Relaxed structures: Fm-3m MgO(100) on Pbca ZnSb(001)

10 cells of MgO(100) on 2 of ZnSb(001), with [011] along [100]; the film is strained by +4.7% and +4.0% in the plane and −2.1% along its normal. The learned potential PET-MAD placed the film on the substrate, for up to three pairs of terminations. DFT then relaxed up to 6 Å on each side of the interface, with the rest of the substrate held and the rest of the film rigid, and the same atoms of each slab alone.

The interface (90 Mg, 90 O, 48 Sb and 48 Zn atoms), relaxed in r2SCAN+rVV10:
276
Lattice="6.194 0 0 0 15.383 0 0 0 56" pbc="T T F"
Sb 5.323 0.52 7.143
Sb 3.958 4.362 7.139
Sb 5.323 8.212 7.143
Sb 3.958 12.053 7.139
Zn 5.973 2.819 8.104
Zn 3.3 6.662 8.082
Zn 5.973 10.511 8.104
Zn 3.3 14.353 8.082
Sb 2.211 3.234 9.048
Sb 0.875 7.08 9.049
Sb 2.211 10.926 9.048
Sb 0.875 14.771 9.049
Zn 3.727 1.141 9.313
Zn 5.531 5.002 9.316
Zn 3.727 8.832 9.313
Zn 5.531 12.693 9.316
Zn 0.305 0.861 11.156
Zn 2.79 4.704 11.155
Zn 0.305 8.552 11.156
Zn 2.79 12.395 11.155
Sb 5.266 3.227 11.314
Sb 4.025 7.071 11.313
Sb 5.266 10.919 11.314
Sb 4.025 14.762 11.313
Sb 2.216 0.639 13.079
Sb 0.881 4.485 13.079
Sb 2.216 8.331 13.079
Sb 0.881 12.177 13.079
Zn 3.338 3.038 13.216
Zn 5.953 6.884 13.216
Zn 3.338 10.729 13.216
Zn 5.953 14.575 13.216
Zn 0.241 3.038 15.217
Zn 2.856 6.884 15.217
Zn 0.241 10.729 15.217
Zn 2.856 14.575 15.217
Sb 5.313 0.639 15.355
Sb 3.978 4.485 15.355
Sb 5.313 8.331 15.355
Sb 3.978 12.177 15.355
Sb 2.216 3.206 17.127
Sb 0.881 7.052 17.127
Sb 2.216 10.898 17.127
Sb 0.881 14.744 17.127
Zn 3.338 0.808 17.265
Zn 5.953 4.654 17.265
Zn 3.338 8.499 17.265
Zn 5.953 12.345 17.265
Zn 0.241 0.808 19.266
Zn 2.856 4.654 19.266
Zn 0.241 8.499 19.266
Zn 2.856 12.345 19.266
Sb 5.313 3.206 19.404
Sb 3.978 7.052 19.404
Sb 5.313 10.898 19.404
Sb 3.978 14.744 19.404
Sb 2.216 0.639 21.176
Sb 0.881 4.485 21.176
Sb 2.216 8.331 21.176
Sb 0.881 12.177 21.176
Zn 3.338 3.038 21.314
Zn 5.953 6.884 21.314
Zn 3.338 10.729 21.314
Zn 5.953 14.575 21.314
Zn 0.241 3.038 23.315
Zn 2.856 6.884 23.315
Zn 0.241 10.729 23.315
Zn 2.856 14.575 23.315
Sb 5.313 0.639 23.453
Sb 3.978 4.485 23.453
Sb 5.313 8.331 23.453
Sb 3.978 12.177 23.453
Sb 2.18 3.192 25.2
Sb 0.914 7.033 25.197
Sb 2.186 10.864 25.193
Sb 0.915 14.717 25.196
Zn 3.406 0.832 25.384
Zn 5.888 4.676 25.382
Zn 3.418 8.498 25.402
Zn 5.876 12.349 25.398
Zn 0.693 1.119 27.228
Zn 0.672 8.778 27.238
Zn 2.403 12.664 27.201
Zn 2.41 4.932 27.264
Sb 5.297 3.182 27.448
Sb 3.99 14.72 27.446
Sb 4.004 6.999 27.478
Sb 5.293 10.851 27.466
Zn 2.877 10.535 28.5
Zn 0.202 14.379 28.491
Zn 2.922 2.823 28.581
Zn 0.192 6.666 28.621
Sb 2.301 0.471 29.409
Sb 0.792 4.288 29.428
Sb 2.292 8.19 29.375
Sb 0.804 12.047 29.368
O 1.508 1.2 32.438
O 4.623 1.185 32.429
O 4.624 4.257 32.431
O 4.627 7.329 32.429
O 1.532 10.397 32.446
O 4.622 10.409 32.427
O 1.535 13.492 32.439
O 4.626 13.49 32.427
Mg 3.082 2.72 32.486
Mg 6.164 2.716 32.474
O 1.551 4.267 32.451
Mg 3.082 5.8 32.488
Mg 6.168 5.804 32.485
O 1.509 7.32 32.455
Mg 3.079 8.877 32.468
Mg 6.169 8.874 32.485
Mg 3.079 11.946 32.478
Mg 6.17 11.944 32.46
Mg 3.082 15.015 32.461
Mg 6.168 15.023 32.48
Mg 1.525 1.182 34.509
Mg 4.622 1.179 34.508
O 3.078 2.718 34.517
O 6.171 2.723 34.514
Mg 1.529 4.259 34.516
Mg 4.627 4.258 34.513
O 3.081 5.798 34.521
O 6.169 5.792 34.52
Mg 1.526 7.335 34.515
Mg 4.622 7.336 34.512
O 3.079 8.869 34.513
O 6.168 8.873 34.518
Mg 1.527 10.409 34.508
Mg 4.624 10.411 34.507
O 3.079 11.949 34.513
O 6.172 11.949 34.508
Mg 1.528 13.487 34.506
Mg 4.625 13.486 34.505
O 3.076 15.029 34.508
O 6.171 15.026 34.513
O 1.526 1.181 36.563
O 4.624 1.18 36.563
Mg 3.076 2.718 36.568
Mg 6.172 2.719 36.567
O 1.528 4.257 36.566
O 4.624 4.256 36.566
Mg 3.077 5.796 36.569
Mg 6.171 5.796 36.569
O 1.526 7.335 36.565
O 4.624 7.335 36.566
Mg 3.076 8.873 36.566
Mg 6.171 8.873 36.568
O 1.527 10.411 36.563
O 4.624 10.412 36.563
Mg 3.076 11.949 36.566
Mg 6.172 11.949 36.564
O 1.527 13.488 36.562
O 4.624 13.488 36.562
Mg 3.076 15.025 36.564
Mg 6.172 15.025 36.566
Mg 1.527 1.181 38.618
Mg 4.624 1.181 38.618
O 3.075 2.719 38.618
O 6.173 2.719 38.618
Mg 1.527 4.258 38.618
Mg 4.624 4.258 38.618
O 3.075 5.796 38.618
O 6.173 5.796 38.618
Mg 1.527 7.334 38.618
Mg 4.624 7.334 38.618
O 3.075 8.873 38.618
O 6.173 8.873 38.618
Mg 1.527 10.411 38.618
Mg 4.624 10.411 38.618
O 3.075 11.949 38.618
O 6.173 11.949 38.618
Mg 1.527 13.487 38.618
Mg 4.624 13.487 38.618
O 3.075 15.026 38.618
O 6.173 15.026 38.618
O 1.527 1.181 40.667
O 4.624 1.181 40.667
Mg 3.075 2.719 40.667
Mg 6.173 2.719 40.667
O 1.527 4.258 40.667
O 4.624 4.258 40.667
Mg 3.075 5.796 40.667
Mg 6.173 5.796 40.667
O 1.527 7.334 40.667
O 4.624 7.334 40.667
Mg 3.075 8.873 40.667
Mg 6.173 8.873 40.667
O 1.527 10.411 40.667
O 4.624 10.411 40.667
Mg 3.075 11.949 40.667
Mg 6.173 11.949 40.667
O 1.527 13.487 40.667
O 4.624 13.487 40.667
Mg 3.075 15.026 40.667
Mg 6.173 15.026 40.667
Mg 1.527 1.181 42.717
Mg 4.624 1.181 42.717
O 3.075 2.719 42.717
O 6.173 2.719 42.717
Mg 1.527 4.258 42.717
Mg 4.624 4.258 42.717
O 3.075 5.796 42.717
O 6.173 5.796 42.717
Mg 1.527 7.334 42.717
Mg 4.624 7.334 42.717
O 3.075 8.873 42.717
O 6.173 8.873 42.717
Mg 1.527 10.411 42.717
Mg 4.624 10.411 42.717
O 3.075 11.949 42.717
O 6.173 11.949 42.717
Mg 1.527 13.487 42.717
Mg 4.624 13.487 42.717
O 3.075 15.026 42.717
O 6.173 15.026 42.717
O 1.526 1.18 44.757
O 4.623 1.18 44.757
Mg 3.071 2.719 44.77
Mg 6.168 2.719 44.77
O 1.526 4.257 44.757
O 4.623 4.257 44.757
Mg 3.071 5.796 44.77
Mg 6.168 5.796 44.77
O 1.526 7.333 44.757
O 4.623 7.333 44.757
Mg 3.071 8.872 44.77
Mg 6.168 8.872 44.77
O 1.526 10.41 44.757
O 4.623 10.41 44.757
Mg 3.071 11.949 44.77
Mg 6.168 11.949 44.77
O 1.526 13.486 44.757
O 4.623 13.486 44.757
Mg 3.071 15.026 44.77
Mg 6.168 15.026 44.77
Mg 1.527 1.183 46.824
Mg 4.624 1.183 46.824
O 3.072 2.718 46.806
O 6.169 2.718 46.806
Mg 1.527 4.259 46.824
Mg 4.624 4.259 46.824
O 3.072 5.795 46.806
O 6.169 5.795 46.806
Mg 1.527 7.336 46.824
Mg 4.624 7.336 46.824
O 3.072 8.871 46.806
O 6.169 8.871 46.806
Mg 1.527 10.412 46.824
Mg 4.624 10.412 46.824
O 3.072 11.948 46.806
O 6.169 11.948 46.806
Mg 1.527 13.489 46.824
Mg 4.624 13.489 46.824
O 3.072 15.024 46.806
O 6.169 15.024 46.806
O 1.526 1.18 48.891
O 4.623 1.18 48.891
Mg 3.074 2.72 48.865
Mg 6.171 2.72 48.865
O 1.526 4.257 48.891
O 4.623 4.257 48.891
Mg 3.074 5.796 48.865
Mg 6.171 5.796 48.865
O 1.526 7.333 48.891
O 4.623 7.333 48.891
Mg 3.074 8.873 48.865
Mg 6.171 8.873 48.865
O 1.526 10.41 48.891
O 4.623 10.41 48.891
Mg 3.074 11.949 48.865
Mg 6.171 11.949 48.865
O 1.526 13.487 48.891
O 4.623 13.487 48.891
Mg 3.074 15.026 48.865
Mg 6.171 15.026 48.865

The strained slab of Fm-3m MgO(100) alone (90 Mg and 90 O atoms), relaxed in r2SCAN+rVV10:
180
Lattice="6.194 0 0 0 15.383 0 0 0 30.24" pbc="T T F"
O 1.527 1.18 6.886
O 4.625 1.18 6.886
Mg 3.076 2.719 6.934
Mg 6.173 2.719 6.934
O 1.527 4.257 6.886
O 4.625 4.257 6.886
Mg 3.076 5.795 6.934
Mg 6.173 5.795 6.934
O 1.527 7.333 6.886
O 4.625 7.333 6.886
Mg 3.076 8.872 6.934
Mg 6.173 8.872 6.934
O 1.527 10.41 6.886
O 4.625 10.41 6.886
Mg 3.076 11.948 6.934
Mg 6.173 11.948 6.934
O 1.527 13.487 6.886
O 4.625 13.487 6.886
Mg 3.076 15.025 6.934
Mg 6.173 15.025 6.934
Mg 1.527 1.18 8.961
Mg 4.624 1.18 8.961
O 3.076 2.719 8.969
O 6.173 2.719 8.969
Mg 1.527 4.257 8.961
Mg 4.624 4.257 8.961
O 3.076 5.795 8.969
O 6.173 5.795 8.969
Mg 1.527 7.333 8.961
Mg 4.624 7.333 8.961
O 3.076 8.872 8.969
O 6.173 8.872 8.969
Mg 1.527 10.41 8.961
Mg 4.624 10.41 8.961
O 3.076 11.948 8.969
O 6.173 11.948 8.969
Mg 1.527 13.487 8.961
Mg 4.624 13.487 8.961
O 3.076 15.025 8.969
O 6.173 15.025 8.969
O 1.528 1.18 11.017
O 4.625 1.18 11.017
Mg 3.076 2.719 11.02
Mg 6.173 2.719 11.02
O 1.528 4.257 11.017
O 4.625 4.257 11.017
Mg 3.076 5.795 11.02
Mg 6.173 5.795 11.02
O 1.528 7.334 11.017
O 4.625 7.334 11.017
Mg 3.076 8.872 11.02
Mg 6.173 8.872 11.02
O 1.528 10.41 11.017
O 4.625 10.41 11.017
Mg 3.076 11.948 11.02
Mg 6.173 11.948 11.02
O 1.528 13.487 11.017
O 4.625 13.487 11.017
Mg 3.076 15.025 11.02
Mg 6.173 15.025 11.02
Mg 1.528 1.18 13.071
Mg 4.625 1.18 13.071
O 3.077 2.719 13.071
O 6.174 2.719 13.071
Mg 1.528 4.257 13.071
Mg 4.625 4.257 13.071
O 3.077 5.795 13.071
O 6.174 5.795 13.071
Mg 1.528 7.334 13.071
Mg 4.625 7.334 13.071
O 3.077 8.872 13.071
O 6.174 8.872 13.071
Mg 1.528 10.41 13.071
Mg 4.625 10.41 13.071
O 3.077 11.948 13.071
O 6.174 11.948 13.071
Mg 1.528 13.487 13.071
Mg 4.625 13.487 13.071
O 3.077 15.025 13.071
O 6.174 15.025 13.071
O 1.528 1.18 15.12
O 4.625 1.18 15.12
Mg 3.077 2.719 15.12
Mg 6.174 2.719 15.12
O 1.528 4.257 15.12
O 4.625 4.257 15.12
Mg 3.077 5.795 15.12
Mg 6.174 5.795 15.12
O 1.528 7.334 15.12
O 4.625 7.334 15.12
Mg 3.077 8.872 15.12
Mg 6.174 8.872 15.12
O 1.528 10.41 15.12
O 4.625 10.41 15.12
Mg 3.077 11.948 15.12
Mg 6.174 11.948 15.12
O 1.528 13.487 15.12
O 4.625 13.487 15.12
Mg 3.077 15.025 15.12
Mg 6.174 15.025 15.12
Mg 1.528 1.18 17.169
Mg 4.625 1.18 17.169
O 3.077 2.719 17.169
O 6.174 2.719 17.169
Mg 1.528 4.257 17.169
Mg 4.625 4.257 17.169
O 3.077 5.795 17.169
O 6.174 5.795 17.169
Mg 1.528 7.334 17.169
Mg 4.625 7.334 17.169
O 3.077 8.872 17.169
O 6.174 8.872 17.169
Mg 1.528 10.41 17.169
Mg 4.625 10.41 17.169
O 3.077 11.948 17.169
O 6.174 11.948 17.169
Mg 1.528 13.487 17.169
Mg 4.625 13.487 17.169
O 3.077 15.025 17.169
O 6.174 15.025 17.169
O 1.527 1.179 19.21
O 4.624 1.179 19.21
Mg 3.072 2.719 19.223
Mg 6.169 2.719 19.223
O 1.527 4.256 19.21
O 4.624 4.256 19.21
Mg 3.072 5.795 19.223
Mg 6.169 5.795 19.223
O 1.527 7.333 19.21
O 4.624 7.333 19.21
Mg 3.072 8.872 19.223
Mg 6.169 8.872 19.223
O 1.527 10.409 19.21
O 4.624 10.409 19.21
Mg 3.072 11.948 19.223
Mg 6.169 11.948 19.223
O 1.527 13.486 19.21
O 4.624 13.486 19.21
Mg 3.072 15.025 19.223
Mg 6.169 15.025 19.223
Mg 1.528 1.182 21.277
Mg 4.625 1.182 21.277
O 3.074 2.717 21.259
O 6.171 2.717 21.259
Mg 1.528 4.259 21.277
Mg 4.625 4.259 21.277
O 3.074 5.794 21.259
O 6.171 5.794 21.259
Mg 1.528 7.335 21.277
Mg 4.625 7.335 21.277
O 3.074 8.871 21.259
O 6.171 8.871 21.259
Mg 1.528 10.412 21.277
Mg 4.625 10.412 21.277
O 3.074 11.947 21.259
O 6.171 11.947 21.259
Mg 1.528 13.489 21.277
Mg 4.625 13.489 21.277
O 3.074 15.024 21.259
O 6.171 15.024 21.259
O 1.527 1.18 23.343
O 4.624 1.18 23.343
Mg 3.075 2.719 23.317
Mg 6.172 2.719 23.317
O 1.527 4.256 23.343
O 4.624 4.256 23.343
Mg 3.075 5.795 23.317
Mg 6.172 5.795 23.317
O 1.527 7.333 23.343
O 4.624 7.333 23.343
Mg 3.075 8.872 23.317
Mg 6.172 8.872 23.317
O 1.527 10.409 23.343
O 4.624 10.409 23.343
Mg 3.075 11.949 23.317
Mg 6.172 11.949 23.317
O 1.527 13.486 23.343
O 4.624 13.486 23.343
Mg 3.075 15.025 23.317
Mg 6.172 15.025 23.317
